Relaxed surfaces of Sb2Pb2Na4IBr (R3m)

Miller indices refer to the conventional cell with roughly a = 4.3 Å, c = 55.5 Å. A slab's termination, or an adsorbate's site, needn't be the most stable one. Unless it was free, the lattice is the bulk crystal's, which may come from another functional.

A (0001) slab (2 Br, 2 I, 8 Na, 4 Pb and 4 Sb atoms), relaxed in r2SCAN+rVV10 with the first 10 atoms held:
20
Lattice="4.3717 0 0 0 7.5719 0 0 0 33.6677" pbc="T T F"
Sb 0 0 12.7
Sb 2.186 3.786 12.7
Pb 0 2.524 14.236
Pb 2.186 6.31 14.236
Na 2.186 1.262 16.552
Na 0 5.048 16.552
I 0 0 18.354
I 2.186 3.786 18.354
Na 0 2.524 20.341
Na 2.186 6.31 20.341
Na 0 0.006 7.899
Br 0 2.499 8.916
Br 2.186 6.28 8.908
Na 2.186 1.371 10.541
Na 0 4.915 10.528
Sb 2.186 1.228 22.4
Sb 0 5.094 22.489
Pb 2.186 3.773 23.913
Pb 0 0.019 24.024
Na 0 2.588 25.796

A (11-20) slab (5 Br, 5 I, 20 Na, 10 Pb and 10 Sb atoms), relaxed in r2SCAN+rVV10 with the first 10 atoms held:
50
Lattice="7.5719 0 0 2.524 18.8477 0 0 0 23.5633" pbc="T T F"
Sb 7.572 0.023 11.782
Pb 2.524 1.558 11.782
Na 5.048 3.875 11.782
I 7.572 5.677 11.782
Na 2.524 7.664 11.782
Sb 5.048 9.714 11.782
Pb 7.572 11.25 11.782
Na 2.524 13.58 11.782
Br 5.048 15.085 11.782
Na 7.572 16.814 11.782
Na 6.558 3.029 6.55
Na 4.168 12.754 6.613
I 7.592 5.85 6.941
Sb 7.254 0.096 7.167
Sb 4.719 9.79 7.17
Br 5.182 15.229 7.346
Na 2.578 7.527 7.487
Na 7.644 16.703 7.619
Pb 1.938 1.581 8.118
Pb 6.998 11.231 8.133
Na 6.178 7.731 9.254
Na 3.629 16.888 9.305
Na 1.151 4.386 9.384
I 3.913 5.59 9.474
Pb 6.309 1.651 9.63
Sb 1.325 9.568 9.596
Pb 3.753 11.326 9.635
Na 6.306 13.952 9.611
Sb 6.372 18.777 9.588
Br 8.893 15.082 9.654
Pb 6.309 1.651 13.933
Pb 3.753 11.326 13.929
Br 8.893 15.082 13.909
Sb 1.325 9.568 13.967
Na 6.306 13.952 13.953
Sb 6.372 18.777 13.975
I 3.913 5.59 14.09
Na 1.151 4.386 14.179
Na 6.178 7.731 14.309
Na 3.629 16.888 14.258
Pb 1.938 1.581 15.446
Pb 6.998 11.231 15.431
Na 7.644 16.703 15.944
Na 2.578 7.527 16.077
Br 5.182 15.229 16.218
Sb 7.254 0.096 16.396
Sb 4.719 9.79 16.393
I 7.592 5.85 16.622
Na 4.168 12.754 16.95
Na 6.558 3.029 17.013

A (0001) slab (1 Br, 1 I, 4 Na, 2 Pb and 2 Sb atoms), relaxed in r2SCAN+rVV10 with the first 4 atoms held:
10
Lattice="4.3717 0 0 -2.1858 3.786 0 0 0 31.3372" pbc="T T F"
Sb 0 0 12.7
Pb 0 2.524 14.236
Na 2.186 1.262 16.552
I 0 0 18.354
Na 0 0 7.415
Br 0 2.524 8.848
Na 2.186 1.262 10.721
Na 0 2.524 20.422
Sb 2.186 1.262 22.42
Pb 0 0 24.128

A (1 0 -1 10) slab (4 Br, 4 I, 16 Na, 8 Pb and 8 Sb atoms), relaxed in r2SCAN+rVV10 with the first 20 atoms held:
40
Lattice="4.3717 0 0 0 22.6825 0 0 0 24.6545" pbc="T T F"
Sb 2.186 17.413 10.61
Na 2.186 22.031 10.556
Na 0 10.455 10.713
Na 0 15.008 10.702
Br 0 1.3 10.767
Sb 0 5.85 10.759
I 2.186 12.655 10.759
Pb 0 19.392 10.804
Na 2.186 3.439 10.854
Pb 2.186 7.828 10.953
Na 0 1.454 13.702
Na 2.186 17.114 13.848
Sb 0 19.52 13.756
Br 2.186 3.407 13.913
Sb 2.186 7.957 13.904
Na 2.186 12.561 13.859
I 0 14.761 13.904
Pb 2.186 21.498 13.95
Na 0 5.546 14
Pb 0 9.935 14.099
I 0 10.615 7.496
Na 0 20.107 7.547
Na 2.186 8.429 7.577
Na 2.186 13.06 7.59
Sb 0 15.448 7.562
Pb 2.186 17.378 7.573
Sb 2.186 3.898 7.707
Pb 0 5.816 7.726
Br 2.186 22.046 7.656
Na 0 1.547 7.795
Pb 0 0.528 16.845
Na 2.186 3.299 16.76
Na 0 18.885 16.914
Br 0 5.192 17.018
Na 2.186 7.251 16.997
Pb 2.186 11.639 17.01
Na 0 14.491 16.957
Sb 2.186 21.325 17.003
Sb 0 9.745 17.15
I 2.186 16.65 17.274

A (10-17) slab (3 Br, 3 I, 12 Na, 6 Pb and 6 Sb atoms), relaxed in r2SCAN+rVV10 with the first 12 atoms held:
30
Lattice="4.3717 0 0 -2.1858 20.8152 0 0 0 24.9446" pbc="T T F"
Pb 0 19.548 10.678
Na 0 1.366 10.838
I 2.186 3.534 11.216
Na 0 5.868 11.515
Sb 2.186 8.26 11.788
Pb 0 10.186 12.279
Na 2.186 12.832 12.433
Br 0 14.73 12.937
Na 2.186 16.831 13.346
Sb 0 19.229 13.616
Pb 0 0.34 14.107
Na 2.186 2.973 14.266
I 0 1.68 7.647
Na 0 20.196 7.723
Na 2.186 4.196 8.116
Sb 0 6.647 8.462
Pb 2.186 8.573 8.749
Na 0 11.354 9.112
Br 2.186 13.233 9.567
Sb 2.186 17.853 9.666
Na 0 15.487 10.016
I 0 5.033 14.829
Na 2.186 7.199 14.796
Sb 0 9.546 15.3
Pb 2.186 11.428 15.356
Na 0 14.099 15.713
Br 2.186 15.891 16.245
Na 0 17.907 16.535
Pb 2.186 1.322 17.008
Sb 2.186 20.23 17.079

A (10-14) slab (3 Br, 3 I, 12 Na, 6 Pb and 6 Sb atoms), relaxed in r2SCAN+rVV10 with the first 10 atoms held:
30
Lattice="4.3717 0 0 0 19.512 0 0 0 25.2443" pbc="T T F"
Na 2.186 1.457 11.14
Na 2.186 11.485 11.067
I 0 3.525 11.893
Br 0 13.265 11.897
Na 2.186 5.77 12.598
Na 2.186 15.262 12.669
Sb 0 8.077 13.286
Sb 0 17.575 13.356
Pb 2.186 9.887 14.108
Pb 2.186 19.385 14.177
Na 0 0.157 7.792
Na 0 10.493 7.889
I 2.186 2.435 8.099
Br 2.186 12.39 8.3
Na 0 4.943 9.01
Na 0 14.634 9.19
Sb 2.186 7.418 9.303
Sb 2.186 17.07 9.306
Pb 0 8.977 10.508
Pb 0 18.568 10.618
Na 0 12.614 14.581
Na 0 2.687 14.739
Br 2.186 14.202 15.416
I 2.186 4.5 15.725
Na 0 6.634 16.139
Na 0 16.023 16.129
Sb 2.186 8.765 17.024
Pb 0 0.566 17.091
Pb 0 10.665 17.06
Sb 2.186 18.177 17.064

A (10-11) slab (3 Br, 3 I, 12 Na, 6 Pb and 6 Sb atoms), relaxed in r2SCAN+rVV10 with the first 11 atoms held:
30
Lattice="4.3717 0 0 -2.1858 18.8899 0 0 0 26.919" pbc="T T F"
Na 2.186 17.029 11.582
Pb 2.186 11.478 11.954
I 2.186 5.917 12.326
Sb 2.186 0.276 12.704
Na 0 13.887 13.057
Na 0 7.984 13.453
Pb 0 1.892 13.861
Br 2.186 15.473 14.216
Sb 2.186 10.114 14.575
Na 2.186 4.287 14.965
Na 0 17.282 15.36
Na 2.186 3.533 7.603
I 0 5.84 8.171
Sb 0 1.066 8.544
Na 0 17.814 8.726
Na 2.186 13.025 9.421
Na 2.186 7.933 9.7
Br 0 15.253 10.184
Sb 0 10.331 10.316
Pb 2.186 2.02 10.361
Na 0 4.349 10.842
Pb 0 11.712 15.817
I 0 6.03 16.172
Sb 0 0.668 16.534
Na 2.186 8.054 17.035
Na 2.186 14.679 16.987
Br 0 16.01 17.962
Pb 2.186 0.317 18.387
Sb 0 9.993 18.401
Pb 2.186 11.892 18.657

A (0 1 -1 11) slab (4 Br, 4 I, 16 Na, 8 Pb and 8 Sb atoms), relaxed in r2SCAN+rVV10 with the first 15 atoms held:
40
Lattice="4.3717 0 0 2.1858 23.4081 0 0 0 27.6637" pbc="T T F"
Na 2.186 2.579 11.815
Sb 4.372 9.526 12.23
Br 2.186 16.096 12.367
Pb 4.372 22.625 12.474
Na 4.372 6.378 13.046
Na 2.186 13.387 13.507
Sb 4.372 19.892 13.596
I 4.372 3.282 13.9
Pb 2.186 10.014 14.157
Na 4.372 16.739 14.408
Na 4.372 0.334 14.864
Sb 2.186 7.281 15.278
Br 4.372 13.85 15.415
Pb 2.186 20.38 15.522
Na 2.186 4.133 16.095
Sb 2.186 1.89 7.917
Na 2.186 15.579 8.219
Na 4.372 22.35 8.433
Na 4.372 4.326 8.749
Br 4.372 17.351 8.96
Sb 2.186 12.67 9.408
Pb 4.372 1.387 9.871
Na 2.186 9.629 10.016
I 2.186 5.696 10.635
Na 4.372 15.187 10.743
Sb 2.186 21.808 10.651
Na 2.186 18.683 11.069
Pb 4.372 12.356 11.426
Sb 2.186 17.51 16.738
Na 4.372 11.246 16.863
I 2.186 0.95 16.976
Pb 4.372 7.839 17.212
Na 2.186 14.369 17.284
Pb 4.372 18.961 17.994
Sb 4.372 4.987 18.419
Br 2.186 11.882 18.409
Na 4.372 1.956 19.048
Na 4.372 22.043 19.1
Pb 2.186 6.512 19.669
I 2.186 23.003 20.828

A (11-23) slab (5 Br, 5 I, 20 Na, 10 Pb and 10 Sb atoms), relaxed in r2SCAN+rVV10 with the first 19 atoms held:
50
Lattice="7.5719 0 0 -1.262 18.974 0 0 0 25.4079" pbc="T T F"
I 0 4.632 10.842
Na 2.524 6.606 11.071
Sb 5.048 8.642 11.307
Pb 0 10.168 11.484
Na 2.524 12.483 11.753
Br 5.048 13.977 11.926
Na 0 15.695 12.125
Sb 2.524 17.737 12.362
Pb 6.31 0.289 12.539
Na 1.262 2.59 12.806
I 3.786 4.38 13.013
Na 6.31 6.354 13.242
Sb 1.262 8.39 13.478
Pb 3.786 9.916 13.655
Na 6.31 12.231 13.924
Br 1.262 13.725 14.097
Na 3.786 15.443 14.296
Sb 6.31 17.486 14.533
Pb 2.524 0.037 14.71
Na 2.875 2.309 7.554
Sb 2.101 18.187 7.847
Na 2.592 12.383 7.884
Br 4.967 14.016 7.857
Na -0.266 15.931 8.039
I 3.824 5.157 8.329
Pb 3.928 9.214 8.651
Pb 5.655 0.647 8.796
Sb 1.122 9.632 8.782
Na 6.617 7.015 9.06
Na 6.368 12.478 9.748
Br 1.235 14.105 9.769
Na 3.648 15.971 9.756
Sb 6.317 17.898 10.179
Pb 2.491 0.589 10.433
Na 4.916 3.28 10.49
Na 4.924 2.28 15.192
I 0.139 3.473 15.556
Sb 5.102 8.07 15.621
Na 2.479 5.895 15.691
Pb 0.003 9.768 15.85
Na 2.824 12.216 15.99
Br 5.198 13.686 16.136
Na 0.081 15.29 16.277
Sb 2.243 17.554 17.071
Pb 5.068 17.543 17.231
Na 6.258 5.627 17.33
Pb 3.094 9.396 17.388
Na 1.96 1.442 17.553
I 3.881 3.757 17.679
Sb 0.926 7.671 17.77
